Relaxed structures: Fm-3m Pt(110) on P63/mcm Hf5Ge3(0001)

10 cells of Pt(110) on 2 of Hf5Ge3(0001), with [001] along [11-20]; the film is strained by +0.7% and −1.3% in the plane and +0.6% along its normal. The learned potential PET-MAD placed the film on the substrate, for up to three pairs of terminations. DFT then relaxed up to 6 Å on each side of the interface, with the rest of the substrate held and the rest of the film rigid, and the same atoms of each slab alone.

The interface (Ge30Hf50Pt90), relaxed in r2SCAN+rVV10:
170
Lattice="7.929 0 0 0 13.7333 0 0 0 38.4" pbc="T T F"
Ge 3.1 -0.001 6.817
Ge 6.389 2.676 6.824
Ge 2.421 4.187 6.819
Ge 7.064 6.866 6.817
Ge 2.424 9.542 6.824
Ge 6.385 11.053 6.819
Hf 0.959 1.649 6.931
Hf 4.92 5.219 6.934
Hf 2.074 6.865 6.942
Hf 4.923 8.516 6.931
Hf 0.956 12.086 6.934
Hf 6.038 13.732 6.942
Hf 3.966 2.287 7.987
Hf 7.928 4.578 7.987
Hf 0.002 9.154 7.987
Hf 3.964 11.445 7.987
Ge 1.558 2.693 9.518
Ge 5.524 4.168 9.518
Ge 0.853 6.864 9.52
Ge 5.522 9.56 9.518
Ge 1.559 11.034 9.518
Ge 4.817 13.731 9.52
Hf 1.982 -0.001 9.568
Hf 6.936 1.718 9.575
Hf 2.971 5.141 9.571
Hf 5.947 6.865 9.568
Hf 2.972 8.584 9.575
Hf 6.935 12.008 9.571
Hf 3.966 2.287 10.902
Hf 0.001 4.577 10.901
Hf 0.002 9.154 10.902
Hf 3.965 11.443 10.901
Ge 3.087 0 12.305
Hf 5.928 0 12.305
Hf 1.001 1.733 12.305
Ge 6.386 2.673 12.305
Ge 2.421 4.194 12.305
Hf 4.965 5.133 12.305
Hf 1.963 6.867 12.305
Ge 7.051 6.867 12.305
Hf 4.965 8.6 12.305
Ge 2.421 9.54 12.305
Ge 6.386 11.06 12.305
Hf 1.001 12 12.305
Hf 3.965 2.289 13.681
Hf 0 4.578 13.681
Hf 0 9.156 13.681
Hf 3.965 11.444 13.681
Hf 1.985 0.022 14.982
Ge 4.838 0.008 14.986
Hf 6.963 1.723 15.018
Ge 1.573 2.733 15.014
Hf 2.978 5.165 15.003
Ge 5.519 9.537 15.036
Hf 6.941 12.023 15.007
Ge 5.519 4.202 15.067
Ge 0.838 6.849 15.112
Hf 5.923 6.875 15.064
Hf 2.962 8.576 15.053
Ge 1.527 11.048 15.093
Hf 3.982 11.397 16.423
Hf 4.118 2.342 16.523
Hf 7.884 9.074 16.549
Hf 7.796 4.573 16.628
Ge 3.267 13.692 17.509
Hf 1.186 1.785 17.601
Ge 2.346 4.328 17.622
Hf 6.041 13.7 17.571
Ge 2.332 9.704 17.671
Ge 6.352 10.971 17.692
Hf 1.906 6.918 17.925
Hf 4.959 8.618 17.877
Hf 0.943 12.195 17.931
Hf 4.912 5.083 18.046
Ge 7.075 6.828 18.09
Ge 6.502 2.71 18.184
Pt 3.511 2.735 19.112
Pt 7.71 0.859 19.554
Hf 3.824 11.513 19.558
Pt 2.456 0.326 19.743
Pt 2.998 8.556 19.748
Hf 0.262 9.333 19.768
Pt 6.461 12.14 19.853
Pt 5.278 6.75 20.028
Hf 1.207 3.654 20.433
Pt 5.603 3.85 20.37
Pt 5.474 9.525 20.417
Pt 1.287 6.556 20.507
Pt 1.242 11.809 20.588
Hf 5.193 0.948 20.656
Pt 3.296 4.945 21.589
Pt 3.118 2.197 21.808
Pt 7.356 5.113 21.845
Pt 7.268 7.815 21.832
Pt 7.311 2.29 21.887
Pt 3.271 10.426 21.934
Pt 7.355 10.551 22.04
Pt 3.381 13.159 22.015
Pt 3.412 7.638 22.076
Pt 7.247 13.323 22.058
Pt 5.237 3.677 23.193
Pt 1.304 0.914 23.337
Pt 5.248 0.922 23.333
Pt 1.341 3.679 23.269
Pt 5.329 6.348 23.319
Pt 1.354 6.362 23.312
Pt 1.338 9.069 23.321
Pt 5.317 9.094 23.303
Pt 5.291 11.84 23.357
Pt 1.343 11.856 23.417
Pt 3.299 2.285 24.676
Pt 7.245 2.284 24.705
Pt 3.325 5.006 24.689
Pt 7.264 5.007 24.698
Pt 7.292 7.737 24.719
Pt 3.334 10.476 24.735
Pt 3.298 13.249 24.744
Pt 3.309 7.74 24.757
Pt 7.259 10.463 24.751
Pt 7.273 13.247 24.756
Pt 1.326 0.888 26.131
Pt 5.291 0.888 26.131
Pt 1.326 3.634 26.131
Pt 5.291 3.634 26.131
Pt 1.326 6.381 26.131
Pt 5.291 6.381 26.131
Pt 1.326 9.128 26.131
Pt 5.291 9.128 26.131
Pt 1.326 11.874 26.131
Pt 5.291 11.874 26.131
Pt 3.309 2.26 27.501
Pt 7.273 2.26 27.501
Pt 3.309 5.007 27.501
Pt 7.273 5.007 27.501
Pt 3.309 7.753 27.501
Pt 7.273 7.753 27.501
Pt 3.309 10.5 27.501
Pt 7.273 10.5 27.501
Pt 3.309 13.247 27.501
Pt 7.273 13.247 27.501
Pt 1.328 0.886 28.89
Pt 5.292 0.886 28.89
Pt 1.328 3.633 28.89
Pt 5.292 3.633 28.89
Pt 1.328 6.379 28.89
Pt 5.292 6.379 28.89
Pt 1.328 9.126 28.89
Pt 5.292 9.126 28.89
Pt 1.328 11.873 28.89
Pt 5.292 11.873 28.89
Pt 3.313 2.256 30.394
Pt 7.278 2.256 30.394
Pt 3.313 5.003 30.394
Pt 7.278 5.003 30.394
Pt 3.313 7.75 30.394
Pt 7.278 7.75 30.394
Pt 3.313 10.496 30.394
Pt 7.278 10.496 30.394
Pt 3.313 13.243 30.394
Pt 7.278 13.243 30.394
Pt 1.333 0.881 31.573
Pt 5.297 0.881 31.573
Pt 1.333 3.628 31.573
Pt 5.297 3.628 31.573
Pt 1.333 6.375 31.573
Pt 5.297 6.375 31.573
Pt 1.333 9.122 31.573
Pt 5.297 9.122 31.573
Pt 1.333 11.868 31.573
Pt 5.297 11.868 31.573

The strained slab of Fm-3m Pt(110) alone (Pt90), relaxed in r2SCAN+rVV10:
90
Lattice="7.929 0 0 0 13.7333 0 0 0 24" pbc="T T F"
Pt 1.331 0.884 6.588
Pt 5.296 0.884 6.588
Pt 1.331 3.631 6.588
Pt 5.295 3.631 6.588
Pt 1.331 6.378 6.588
Pt 5.296 6.377 6.588
Pt 1.331 9.124 6.588
Pt 5.296 9.124 6.588
Pt 1.331 11.87 6.588
Pt 5.296 11.871 6.588
Pt 3.312 2.26 7.757
Pt 7.277 2.26 7.757
Pt 3.312 5.006 7.757
Pt 7.277 5.006 7.758
Pt 3.312 7.753 7.757
Pt 7.277 7.753 7.758
Pt 3.312 10.5 7.757
Pt 7.277 10.5 7.758
Pt 3.312 13.246 7.757
Pt 7.277 13.246 7.758
Pt 1.328 0.891 9.258
Pt 5.292 0.891 9.258
Pt 1.328 3.638 9.258
Pt 5.292 3.638 9.258
Pt 1.328 6.384 9.258
Pt 5.292 6.384 9.258
Pt 1.328 9.131 9.258
Pt 5.292 9.131 9.258
Pt 1.328 11.878 9.258
Pt 5.292 11.878 9.258
Pt 3.309 2.266 10.611
Pt 7.274 2.267 10.611
Pt 3.309 5.013 10.611
Pt 7.274 5.013 10.611
Pt 3.309 7.76 10.611
Pt 7.274 7.76 10.611
Pt 3.309 10.506 10.611
Pt 7.274 10.506 10.611
Pt 3.309 13.253 10.611
Pt 7.274 13.253 10.611
Pt 1.326 0.894 12.008
Pt 5.291 0.894 12.008
Pt 1.326 3.641 12.008
Pt 5.291 3.641 12.008
Pt 1.326 6.387 12.008
Pt 5.291 6.387 12.008
Pt 1.326 9.134 12.008
Pt 5.291 9.134 12.008
Pt 1.326 11.881 12.008
Pt 5.291 11.881 12.008
Pt 3.309 2.266 13.378
Pt 7.273 2.266 13.378
Pt 3.309 5.013 13.378
Pt 7.273 5.013 13.378
Pt 3.309 7.76 13.378
Pt 7.273 7.76 13.378
Pt 3.309 10.506 13.378
Pt 7.273 10.506 13.378
Pt 3.309 13.253 13.378
Pt 7.273 13.253 13.378
Pt 1.328 0.892 14.766
Pt 5.292 0.892 14.766
Pt 1.328 3.639 14.766
Pt 5.292 3.639 14.766
Pt 1.328 6.385 14.766
Pt 5.292 6.385 14.766
Pt 1.328 9.132 14.766
Pt 5.292 9.132 14.766
Pt 1.328 11.879 14.766
Pt 5.292 11.879 14.766
Pt 3.313 2.263 16.271
Pt 7.278 2.263 16.271
Pt 3.313 5.009 16.271
Pt 7.278 5.009 16.271
Pt 3.313 7.756 16.271
Pt 7.278 7.756 16.271
Pt 3.313 10.503 16.271
Pt 7.278 10.503 16.271
Pt 3.313 13.249 16.271
Pt 7.278 13.249 16.271
Pt 1.333 0.888 17.45
Pt 5.297 0.888 17.45
Pt 1.333 3.634 17.45
Pt 5.297 3.634 17.45
Pt 1.333 6.381 17.45
Pt 5.297 6.381 17.45
Pt 1.333 9.128 17.45
Pt 5.297 9.128 17.45
Pt 1.333 11.874 17.45
Pt 5.297 11.874 17.45

The interface (Ge30Hf50Pt90), relaxed in r2SCAN+rVV10:
170
Lattice="7.929 0 0 0 13.7333 0 0 0 40.32" pbc="T T F"
Hf 3.962 2.301 7.264
Hf 7.927 9.168 7.264
Ge 3.141 0.023 8.543
Ge 7.105 6.889 8.543
Ge 6.344 2.705 8.556
Ge 2.413 4.147 8.556
Ge 2.38 9.572 8.556
Ge 6.377 11.014 8.556
Hf 0.961 1.668 8.805
Hf 4.928 5.212 8.81
Hf 2.047 6.863 8.808
Hf 4.925 8.535 8.805
Hf 0.963 12.078 8.81
Hf 6.011 13.73 8.808
Hf 7.924 4.581 9.795
Hf 3.96 11.448 9.795
Hf 3.964 2.289 10.016
Hf 7.928 9.155 10.016
Hf 2.006 0.01 11.366
Hf 6.915 1.734 11.367
Ge 1.53 2.698 11.372
Ge 5.537 4.191 11.373
Hf 2.964 5.118 11.364
Ge 0.861 6.843 11.372
Hf 5.971 6.876 11.366
Hf 2.95 8.601 11.367
Ge 5.495 9.565 11.372
Ge 1.573 11.057 11.373
Hf 6.929 11.985 11.364
Ge 4.825 13.709 11.372
Hf 3.965 2.289 12.762
Hf 0 4.578 12.762
Hf 0 9.156 12.762
Hf 3.965 11.444 12.762
Ge 3.087 0 14.137
Hf 5.928 0 14.137
Hf 1.001 1.733 14.137
Ge 6.386 2.673 14.137
Ge 2.421 4.194 14.137
Hf 4.965 5.133 14.137
Hf 1.963 6.867 14.137
Ge 7.051 6.867 14.137
Hf 4.965 8.6 14.137
Ge 2.421 9.54 14.137
Ge 6.386 11.06 14.137
Hf 1.001 12 14.137
Hf 3.971 2.335 15.584
Hf 0.004 4.57 15.589
Hf 7.924 9.199 15.597
Hf 4.019 11.47 15.569
Hf 7.041 12.151 16.662
Ge 4.857 0.047 16.808
Ge 0.875 6.889 16.825
Hf 3.001 8.609 16.808
Ge 1.635 11.064 16.845
Hf 2.017 0.018 16.888
Hf 6.991 1.732 16.949
Hf 3.017 5.172 16.89
Hf 5.94 6.863 16.87
Ge 5.53 9.585 16.927
Ge 1.592 2.716 16.97
Ge 5.537 4.171 17.012
Hf 4.027 2.174 18.54
Hf 0.018 4.593 18.518
Hf 4.325 11.531 18.507
Hf 7.782 9.633 18.564
Ge 7.258 7.099 19.276
Ge 2.436 9.608 19.334
Hf 2.1 6.91 19.374
Ge 7.079 12.233 19.361
Ge 2.958 13.6 19.541
Ge 2.438 4.133 19.57
Hf 1.081 1.754 19.727
Ge 6.395 2.626 19.677
Hf 4.872 8.48 19.698
Hf 4.993 5.054 19.895
Hf 5.465 0.273 20.691
Pt 5.592 10.779 20.745
Hf 1.509 11.671 20.672
Pt 7.272 4.324 21.378
Pt 6.116 6.893 21.428
Pt 3.159 1.556 21.522
Pt 0.72 6.762 21.466
Pt 3.456 6.985 21.717
Pt 3.359 9.695 21.739
Pt 7.467 1.604 21.881
Pt 3.357 4.27 21.885
Pt 3.656 12.466 21.949
Pt 7.396 12.584 21.956
Hf 7.466 9.354 22.078
Hf 5.403 2.936 23.212
Pt 1.514 0.129 23.267
Pt 1.472 2.884 23.306
Pt 1.438 11.07 23.266
Pt 5.429 0.239 23.378
Pt 1.603 8.347 23.381
Pt 5.376 8.415 23.438
Pt 5.513 11.097 23.422
Pt 1.551 5.575 23.55
Pt 5.358 5.597 23.501
Pt 7.392 4.238 24.611
Pt 3.46 1.521 24.667
Pt 7.436 1.533 24.688
Pt 7.432 6.995 24.725
Pt 3.48 4.193 24.786
Pt 3.454 9.809 24.767
Pt 7.463 9.758 24.759
Pt 3.457 12.543 24.757
Pt 7.459 12.534 24.758
Pt 3.48 6.972 24.86
Pt 1.465 2.883 26.125
Pt 5.474 2.882 26.072
Pt 1.492 11.144 26.15
Pt 1.482 0.145 26.158
Pt 5.462 0.167 26.167
Pt 1.452 5.622 26.214
Pt 5.495 5.614 26.199
Pt 1.487 8.387 26.156
Pt 5.46 8.392 26.169
Pt 5.459 11.156 26.162
Pt 3.472 1.518 27.56
Pt 7.437 1.518 27.56
Pt 3.472 4.265 27.56
Pt 7.437 4.265 27.56
Pt 3.472 7.012 27.56
Pt 7.437 7.012 27.56
Pt 3.472 9.759 27.56
Pt 7.437 9.759 27.56
Pt 3.472 12.505 27.56
Pt 7.437 12.505 27.56
Pt 1.49 0.144 28.93
Pt 5.455 0.144 28.93
Pt 1.49 2.891 28.93
Pt 5.455 2.891 28.93
Pt 1.49 5.638 28.93
Pt 5.455 5.638 28.93
Pt 1.49 8.384 28.93
Pt 5.455 8.384 28.93
Pt 1.49 11.131 28.93
Pt 5.455 11.131 28.93
Pt 3.473 1.517 30.319
Pt 7.438 1.517 30.319
Pt 3.473 4.263 30.319
Pt 7.438 4.263 30.319
Pt 3.473 7.01 30.319
Pt 7.438 7.01 30.319
Pt 3.473 9.757 30.319
Pt 7.438 9.757 30.319
Pt 3.473 12.503 30.319
Pt 7.438 12.503 30.319
Pt 1.495 0.141 31.823
Pt 5.459 0.141 31.823
Pt 1.495 2.887 31.823
Pt 5.459 2.887 31.823
Pt 1.495 5.634 31.823
Pt 5.459 5.634 31.823
Pt 1.495 8.38 31.823
Pt 5.459 8.38 31.823
Pt 1.495 11.127 31.823
Pt 5.459 11.127 31.823
Pt 3.478 1.512 33.003
Pt 7.443 1.512 33.003
Pt 3.478 4.259 33.003
Pt 7.443 4.259 33.003
Pt 3.478 7.006 33.003
Pt 7.443 7.006 33.003
Pt 3.478 9.752 33.003
Pt 7.443 9.752 33.003
Pt 3.478 12.499 33.003
Pt 7.443 12.499 33.003

The interface (Ge30Hf50Pt90), relaxed in r2SCAN+rVV10:
170
Lattice="7.929 0 0 0 13.7333 0 0 0 40.32" pbc="T T F"
Hf 3.963 2.299 7.422
Hf 7.918 4.583 7.421
Hf 7.928 9.166 7.422
Hf 3.954 11.45 7.421
Ge 3.132 0.004 8.678
Ge 6.362 2.712 8.681
Ge 2.393 4.157 8.678
Ge 7.097 6.871 8.678
Ge 2.398 9.579 8.681
Ge 6.357 11.024 8.678
Hf 5.969 0.002 8.992
Hf 0.978 1.695 8.99
Hf 4.94 5.177 8.991
Hf 2.005 6.869 8.992
Hf 4.942 8.561 8.99
Hf 0.976 12.044 8.991
Hf 3.965 2.288 10.169
Hf 7.927 4.577 10.169
Hf 0 9.155 10.169
Hf 3.962 11.444 10.169
Hf 2.013 0 11.565
Hf 6.921 1.742 11.566
Ge 1.546 2.677 11.589
Ge 5.511 4.188 11.591
Hf 2.955 5.118 11.563
Ge 0.873 6.865 11.59
Hf 5.978 6.867 11.565
Hf 2.957 8.609 11.566
Ge 5.511 9.543 11.589
Ge 1.547 11.055 11.591
Hf 6.919 11.985 11.563
Ge 4.838 13.732 11.59
Hf 3.965 2.289 12.968
Hf 0 4.578 12.968
Hf 0 9.156 12.968
Hf 3.965 11.444 12.968
Ge 3.087 0 14.344
Hf 5.928 0 14.344
Hf 1.001 1.733 14.344
Ge 6.386 2.673 14.344
Ge 2.421 4.194 14.344
Hf 4.965 5.133 14.344
Hf 1.963 6.867 14.344
Ge 7.051 6.867 14.344
Hf 4.965 8.6 14.344
Ge 2.421 9.54 14.344
Ge 6.386 11.06 14.344
Hf 1.001 12 14.344
Hf 3.974 2.281 15.816
Hf 0.026 4.582 15.788
Hf 0.021 9.153 15.755
Hf 3.967 11.464 15.782
Hf 3.022 5.164 17.044
Ge 0.921 6.866 17.043
Hf 2.982 8.63 16.962
Ge 5.565 9.565 17.022
Hf 6.936 1.673 17.127
Ge 5.559 4.178 17.122
Hf 6.011 6.87 17.071
Ge 1.544 11.056 17.091
Hf 1.919 13.731 17.06
Ge 1.552 2.704 17.154
Hf 6.94 12.038 17.151
Ge 4.779 13.724 17.218
Hf 0.168 9.099 18.627
Hf 0.082 4.632 18.715
Hf 3.907 11.232 18.688
Hf 3.869 2.372 18.768
Ge 4.031 7.287 19.047
Ge 6.55 2.459 19.694
Ge 6.633 6.942 19.724
Ge 6.553 11.045 19.697
Ge 2.695 13.569 19.683
Ge 2.796 4.82 19.765
Pt 2.632 9.246 19.911
Hf 5.643 13.6 20.044
Hf 1.008 1.553 21.14
Hf 1.08 11.651 21.09
Pt 7.684 4.125 21.249
Pt 7.809 9.139 21.236
Pt 3.73 1.478 21.257
Pt 3.738 6.658 21.347
Pt 3.716 11.781 21.278
Hf 1.142 6.648 21.432
Hf 5.06 9.271 21.433
Hf 5.032 4.036 21.486
Pt 2.328 3.85 22.03
Pt 6.341 1.385 22.117
Pt 6.362 6.613 22.126
Pt 6.36 11.937 22.084
Pt 0.525 13.49 23.073
Pt 0.504 10.707 23.434
Pt 4.377 13.478 23.398
Pt 0.464 2.511 23.547
Pt 4.361 2.531 23.615
Pt 0.474 5.262 23.597
Pt 4.368 5.315 23.641
Pt 0.493 8.035 23.581
Pt 4.382 8.007 23.586
Pt 4.389 10.729 23.569
Pt 2.367 12.161 24.739
Pt 2.37 1.076 24.79
Pt 6.394 1.13 24.884
Pt 2.4 3.867 24.945
Pt 6.37 3.877 24.91
Pt 6.399 6.641 24.946
Pt 2.419 9.418 24.853
Pt 6.385 9.408 24.907
Pt 6.422 12.146 24.875
Pt 2.387 6.665 24.951
Pt 0.443 13.5 26.226
Pt 4.364 13.499 26.227
Pt 0.426 2.493 26.311
Pt 4.374 2.503 26.318
Pt 0.417 5.256 26.328
Pt 4.388 5.262 26.333
Pt 0.428 8.039 26.318
Pt 4.388 8.032 26.311
Pt 0.452 10.781 26.265
Pt 4.361 10.773 26.291
Pt 2.405 1.145 27.698
Pt 6.37 1.145 27.698
Pt 2.405 3.892 27.698
Pt 6.37 3.892 27.698
Pt 2.405 6.638 27.698
Pt 6.37 6.638 27.698
Pt 2.405 9.385 27.698
Pt 6.37 9.385 27.698
Pt 2.405 12.132 27.698
Pt 6.37 12.132 27.698
Pt 0.423 2.517 29.068
Pt 4.388 2.517 29.068
Pt 0.423 5.264 29.068
Pt 4.388 5.264 29.068
Pt 0.423 8.011 29.068
Pt 4.388 8.011 29.068
Pt 0.423 10.757 29.068
Pt 4.388 10.757 29.068
Pt 0.423 13.504 29.068
Pt 4.388 13.504 29.068
Pt 2.406 1.143 30.456
Pt 6.371 1.143 30.456
Pt 2.406 3.89 30.456
Pt 6.371 3.89 30.456
Pt 2.406 6.636 30.456
Pt 6.371 6.636 30.456
Pt 2.406 9.383 30.456
Pt 6.371 9.383 30.456
Pt 2.406 12.13 30.456
Pt 6.371 12.13 30.456
Pt 0.428 2.514 31.96
Pt 4.392 2.514 31.96
Pt 0.428 5.26 31.96
Pt 4.392 5.26 31.96
Pt 0.428 8.007 31.96
Pt 4.392 8.007 31.96
Pt 0.428 10.754 31.96
Pt 4.392 10.754 31.96
Pt 0.428 13.5 31.96
Pt 4.392 13.5 31.96
Pt 2.412 1.139 33.14
Pt 6.376 1.139 33.14
Pt 2.412 3.885 33.14
Pt 6.376 3.885 33.14
Pt 2.412 6.632 33.14
Pt 6.376 6.632 33.14
Pt 2.412 9.379 33.14
Pt 6.376 9.379 33.14
Pt 2.412 12.125 33.14
Pt 6.376 12.125 33.14
